Relaxed structures from a DFT study of a free-standing (110) film of 8 cation layers cut from monoclinic (P21/c) ZrO2; with 2 × (O replaced by 2 F) on each face per 39 Å² cell

They can include metastable forms, forms that only their symmetry keeps from distorting, and reference structures, such as a clean host or a free molecule. Many lattices were held, and may come from another functional. Learned potentials proposed many of the starting structures, and made any amorphous part.

A film (8 F, 28 O and 16 Zr atoms), relaxed in r2SCAN+rVV10:
52
Lattice="5.2913 0 0 -0.8144 7.2829 0 0 0 30.2" pbc="T T F"
F 4.763 0.061 7.007
F 4.228 4.156 7.036
F 3.213 2.059 8.539
F 1.896 6.578 8.658
O 0.491 2.008 8.796
Zr 4.713 3.776 8.83
Zr 4.631 0.305 8.87
O 4.611 5.789 9.357
O 1.237 4.147 9.856
Zr 1.949 2.218 10.312
Zr 1.106 6.073 10.548
O 3.754 3.375 10.615
O 3.337 0.491 10.722
O 0.718 0.52 10.789
O -0.239 5.508 12.209
O 2.398 5.604 12.159
O 1.868 2.748 12.284
Zr 4.619 0.037 12.395
Zr 3.728 3.855 12.608
O 4.536 2.004 12.988
O 1.133 0.312 13.587
Zr 1.151 5.745 13.962
Zr 1.079 2.286 14.145
O 2.972 6.883 14.259
O 2.501 4.004 14.405
O -0.148 4.073 14.353
O 2.38 1.835 15.797
O 5.03 1.766 15.85
O 1.097 6.238 15.944
Zr 3.803 3.553 16.058
Zr 3.732 0.093 16.24
O 3.749 5.527 16.616
O 0.346 3.835 17.214
Zr 1.155 1.983 17.595
Zr 0.264 5.801 17.807
O 3.014 3.091 17.919
O 2.486 0.235 18.043
O 5.123 0.331 17.993
O 4.166 5.319 19.415
O 1.546 5.348 19.48
O 1.128 2.465 19.588
Zr 2.963 7.051 19.655
Zr 2.932 3.623 19.89
O 3.645 1.693 20.346
O 0.27 0.052 20.845
Zr 0.249 5.534 21.331
Zr 0.168 2.065 21.372
O 4.39 3.832 21.407
F 2.17 6.544 21.544
F 1.668 3.781 21.664
F 0.652 1.687 23.167
F 0.106 5.779 23.193

A film (8 F, 28 O and 16 Zr atoms), relaxed in r2SCAN+rVV10:
52
Lattice="5.2913 0 0 -0.8144 7.2829 0 0 0 30.2" pbc="T T F"
F 4.384 4.348 7.012
F 4.02 7.159 7.077
O 3.279 2.055 8.598
O 0.553 2.012 8.671
Zr 4.648 3.638 8.749
F 1.843 6.501 8.701
Zr 4.526 0.462 8.839
F 4.448 5.744 9.375
O 1.088 4.138 9.906
Zr 1.982 2.235 10.225
O 3.692 3.503 10.607
Zr 1.113 6.056 10.6
O 0.674 0.476 10.662
O 3.312 0.464 10.765
O -0.259 5.529 12.199
O 2.378 5.604 12.173
O 1.917 2.702 12.281
Zr 4.617 0.045 12.394
Zr 3.716 3.848 12.596
O 4.577 2.019 12.943
O 1.138 0.314 13.565
Zr 1.143 5.755 13.974
Zr 1.097 2.298 14.115
O -0.143 4.078 14.342
O 2.969 6.905 14.251
O 2.503 4.019 14.402
O 2.388 1.847 15.787
O 5.036 1.777 15.84
O 1.098 6.256 15.943
Zr 3.81 3.564 16.05
Zr 3.739 0.112 16.237
O 3.755 5.542 16.604
O 0.349 3.849 17.209
Zr 1.159 1.997 17.582
Zr 0.265 5.815 17.805
O 3.016 3.106 17.91
O 2.489 0.25 18.037
O 5.126 0.345 17.988
O 4.166 5.333 19.409
O 1.547 5.362 19.475
O 1.132 2.477 19.579
Zr 2.963 7.065 19.65
Zr 2.934 3.635 19.883
O 3.647 1.707 20.34
O 0.271 0.064 20.84
Zr 0.251 5.547 21.326
Zr 0.174 2.079 21.363
O 4.393 3.844 21.4
F 2.17 6.56 21.539
F 1.671 3.797 21.656
F 0.676 1.699 23.154
F 0.107 5.79 23.188

A film (8 F, 28 O and 16 Zr atoms), relaxed in r2SCAN+rVV10:
52
Lattice="5.2913 0 0 -0.8144 7.2829 0 0 0 30.2" pbc="T T F"
F 4.384 4.346 7.017
F 4.014 7.156 7.084
O 3.274 2.055 8.604
O 0.548 2.011 8.679
F 1.837 6.501 8.706
Zr 4.521 0.461 8.845
Zr 4.643 3.637 8.755
F 4.442 5.743 9.382
O 1.084 4.137 9.91
Zr 1.978 2.235 10.232
O 3.688 3.5 10.615
Zr 1.109 6.054 10.605
O 0.67 0.474 10.668
O 3.308 0.463 10.77
O -0.264 5.526 12.204
O 2.373 5.602 12.177
O 1.911 2.7 12.289
Zr 4.614 0.044 12.395
Zr 3.71 3.845 12.608
O 4.571 2.015 12.95
O 1.132 0.311 13.574
Zr 1.135 5.748 13.977
Zr 1.088 2.298 14.124
O 2.967 6.896 14.251
O 2.493 4.018 14.412
O -0.151 4.078 14.351
O 2.386 1.841 15.788
O 5.03 1.781 15.85
O 1.098 6.246 15.949
Zr 3.79 3.561 16.077
Zr 3.746 0.111 16.223
O 3.748 5.549 16.626
O 0.308 3.844 17.251
Zr 1.17 2.015 17.593
Zr 0.267 5.815 17.806
O 2.968 3.159 17.912
O 2.508 0.258 18.023
O 5.145 0.333 17.997
O 1.573 5.397 19.431
O 4.21 5.385 19.532
O 1.192 2.359 19.586
Zr 2.958 7.089 19.595
Zr 2.903 3.625 19.969
O 3.796 1.723 20.29
F 0.437 0.116 20.821
Zr 0.237 2.223 21.445
Zr 0.36 5.399 21.356
O 4.332 3.849 21.523
F 2.23 6.641 21.494
O 1.607 3.805 21.597
F 0.059 5.985 23.119
F 0.502 1.514 23.183
